Relaxed structures: F-43m AlSb(100) on F-43m ScNiSb(100)

2 cells of AlSb(100) on 2 of ScNiSb(100), with [001] along [001]; the film is strained by −1.6% and −1.6% in the plane and +1.8% along its normal. The learned potential PET-MAD placed the film on the substrate, for up to three pairs of terminations. DFT then relaxed up to 6 Å on each side of the interface, with the rest of the substrate held and the rest of the film rigid, and the same atoms of each slab alone.

The interface (16 Al, 16 Ni, 32 Sb and 16 Sc atoms), relaxed in r2SCAN+rVV10:
80
Lattice="4.2891 4.2891 0 -4.2891 4.2891 0 0 0 60.48" pbc="T T F"
Ni 0.002 6.431 6.518
Sb -0.002 0.063 7.633
Sb -0.002 4.222 7.638
Sc -2.136 2.144 7.763
Sc 2.133 2.144 7.763
Ni -2.144 4.288 9.249
Ni 2.146 4.287 9.248
Sb -2.142 2.142 10.75
Sb 2.139 2.143 10.749
Sc 0 4.291 10.718
Sc 0.001 8.575 10.718
Ni 0 2.145 12.235
Ni 0 6.434 12.235
Sb 0 0 13.751
Sc -2.145 2.145 13.751
Sc 2.145 2.145 13.751
Sb 0 4.289 13.751
Ni -2.145 4.289 15.268
Ni 2.145 4.289 15.268
Sc 0 0 16.784
Sb -2.145 2.145 16.784
Sb 2.145 2.145 16.784
Sc 0 4.289 16.784
Ni 0 2.145 18.301
Ni 0 6.434 18.301
Sb 0 0 19.817
Sc -2.145 2.145 19.817
Sc 2.145 2.145 19.817
Sb 0 4.289 19.817
Ni -2.145 4.289 21.334
Ni 2.145 4.289 21.334
Sc 0 0 22.85
Sb -2.145 2.145 22.85
Sb 2.145 2.145 22.85
Sc 0 4.289 22.85
Ni 0 2.145 24.366
Ni 0 6.434 24.366
Sb -0.001 0.007 25.868
Sb -0.001 4.283 25.868
Sc -2.138 6.435 25.882
Sc 2.137 6.434 25.882
Ni -2.145 4.291 27.386
Ni 2.144 4.29 27.386
Sc -0.001 0.035 28.874
Sb -2.14 2.147 28.933
Sb 2.138 2.147 28.933
Sc -0.001 4.259 28.874
Ni -0.001 2.147 30.27
Al -0.001 6.436 30.817
Sb -0.001 0.242 31.94
Sb -0.001 4.051 31.94
Al -2.146 4.291 33.496
Al 2.144 4.291 33.496
Sb -2.137 6.436 35.061
Sb 2.136 6.436 35.061
Al -0.001 2.147 36.624
Al -0.001 6.436 36.624
Sb -0.001 0.002 38.193
Sb -0.001 4.291 38.193
Al -2.145 4.291 39.761
Al 2.144 4.291 39.761
Sb -2.145 2.147 41.33
Sb 2.144 2.147 41.33
Al -0.001 2.147 42.898
Al -0.001 6.436 42.898
Sb -0.001 0.002 44.467
Sb -0.001 4.291 44.467
Al -2.145 4.291 46.035
Al 2.144 4.291 46.035
Sb -2.145 2.147 47.604
Sb 2.144 2.147 47.604
Al -0.001 2.147 49.172
Al -0.001 6.436 49.172
Sb 0.003 0.041 50.741
Sb 0.001 4.252 50.741
Al -2.143 4.287 52.37
Al 2.148 4.291 52.365
Al 0 2.153 53.184
Sb -1.85 6.435 53.976
Sb 1.856 6.432 53.981

The strained slab of F-43m AlSb(100) alone (16 Al and 16 Sb atoms), relaxed in r2SCAN+rVV10:
32
Lattice="4.2891 4.2891 0 -4.2891 4.2891 0 0 0 35.84" pbc="T T F"
Sb 0 0.336 6.82
Sb 0.001 3.966 6.82
Al -0.003 6.44 7.239
Al -2.144 4.296 8.475
Al 2.144 4.297 8.476
Sb -2.13 6.441 10.081
Sb 2.132 6.441 10.082
Al 0.001 2.15 11.643
Al 0.001 6.439 11.643
Sb 0.001 0.005 13.212
Sb 0.001 4.294 13.212
Al -2.144 4.294 14.78
Al 2.145 4.294 14.78
Sb -2.144 2.15 16.349
Sb 2.145 2.15 16.349
Al 0.001 2.15 17.917
Al 0.001 6.439 17.917
Sb 0.001 0.005 19.486
Sb 0.001 4.294 19.486
Al -2.144 4.294 21.054
Al 2.145 4.294 21.054
Sb -2.144 2.15 22.623
Sb 2.145 2.15 22.623
Al 0.001 2.15 24.191
Al 0.001 6.439 24.191
Sb 0.004 0.044 25.76
Sb 0.002 4.255 25.76
Al -2.142 4.29 27.389
Al 2.15 4.294 27.384
Al 0.002 2.156 28.203
Sb -1.848 6.438 28.995
Sb 1.858 6.435 29

The interface (16 Al, 16 Ni, 32 Sb and 16 Sc atoms), relaxed in r2SCAN+rVV10:
80
Lattice="4.2891 4.2891 0 -4.2891 4.2891 0 0 0 64" pbc="T T F"
Ni 0.002 6.431 7.377
Sb -0.002 0.063 8.492
Sb -0.002 4.222 8.497
Sc -2.136 2.144 8.622
Sc 2.133 2.144 8.622
Ni -2.144 4.288 10.108
Ni 2.146 4.287 10.107
Sb -2.142 2.142 11.608
Sb 2.139 2.143 11.608
Sc 0 4.291 11.577
Sc 0.001 8.575 11.576
Ni 0 2.145 13.094
Ni 0 6.434 13.094
Sb 0 0 14.61
Sc -2.145 2.145 14.61
Sc 2.145 2.145 14.61
Sb 0 4.289 14.61
Ni -2.145 4.289 16.127
Ni 2.145 4.289 16.127
Sc 0 0 17.643
Sb -2.145 2.145 17.643
Sb 2.145 2.145 17.643
Sc 0 4.289 17.643
Ni 0 2.145 19.16
Ni 0 6.434 19.16
Sb 0 0 20.676
Sc -2.145 2.145 20.676
Sc 2.145 2.145 20.676
Sb 0 4.289 20.676
Ni -2.145 4.289 22.192
Ni 2.145 4.289 22.192
Sc 0 0 23.709
Sb -2.145 2.145 23.709
Sb 2.145 2.145 23.709
Sc 0 4.289 23.709
Ni 0 2.145 25.225
Ni 0 6.434 25.225
Sb -0.001 0.014 26.737
Sb -0.001 4.275 26.737
Sc -2.129 6.434 26.738
Sc 2.127 6.434 26.737
Ni -2.146 4.29 28.255
Ni 2.143 4.29 28.255
Sb -2.063 2.146 29.769
Sb 2.058 2.146 29.77
Sc -0.002 4.303 29.758
Sc -0.002 8.566 29.758
Ni -0.003 2.146 31.099
Sb -0.003 6.435 31.805
Al -0.004 0.553 32.774
Al -0.005 3.739 32.774
Sb -2.149 4.29 34.328
Sb 2.14 4.29 34.327
Al -2.127 6.435 35.9
Al 2.115 6.435 35.9
Sb -0.006 2.146 37.465
Sb -0.006 6.435 37.465
Al -0.006 4.291 39.034
Al 4.283 4.291 39.034
Sb -2.151 4.291 40.602
Sb 2.138 4.291 40.602
Al 2.138 2.146 42.171
Al 2.138 6.435 42.171
Sb -0.006 2.146 43.74
Sb -0.006 6.435 43.74
Al -0.006 4.291 45.308
Al 4.283 4.291 45.308
Sb -2.151 4.291 46.877
Sb 2.138 4.291 46.877
Al 2.138 2.146 48.445
Al 2.138 6.435 48.445
Sb -0.006 2.146 50.014
Sb -0.006 6.435 50.014
Al -0.007 4.311 51.568
Al -0.007 8.557 51.582
Sb -2.142 4.306 53.157
Sb 2.13 4.307 53.155
Al -1.552 2.159 54.597
Al 1.522 2.162 54.588
Sb -0.009 2.024 56.616

The strained slab of F-43m AlSb(100) alone (16 Al and 16 Sb atoms), relaxed in r2SCAN+rVV10:
32
Lattice="4.2891 4.2891 0 -4.2891 4.2891 0 0 0 40.32" pbc="T T F"
Sb -0.172 6.435 7.285
Al 0.003 4.903 9.289
Al 0.004 7.967 9.287
Sb -2.139 4.274 10.74
Sb 2.15 4.305 10.738
Al -2.141 2.144 12.336
Al 2.116 2.145 12.314
Sb -0.012 2.14 13.885
Sb -0.012 6.429 13.885
Al -0.012 4.285 15.453
Al 4.277 4.285 15.453
Sb -2.156 4.285 17.022
Sb 2.133 4.285 17.022
Al 2.133 2.14 18.59
Al 2.133 6.429 18.59
Sb -0.012 2.14 20.159
Sb -0.012 6.429 20.159
Al -0.012 4.285 21.727
Al 4.277 4.285 21.727
Sb -2.156 4.285 23.296
Sb 2.133 4.285 23.296
Al 2.133 2.14 24.864
Al 2.133 6.429 24.864
Sb -0.012 2.14 26.433
Sb -0.012 6.429 26.433
Al -0.012 4.305 27.988
Al -0.013 8.552 28.001
Sb -2.147 4.3 29.576
Sb 2.125 4.301 29.574
Al -1.558 2.153 31.016
Al 1.516 2.155 31.008
Sb -0.015 2.018 33.035
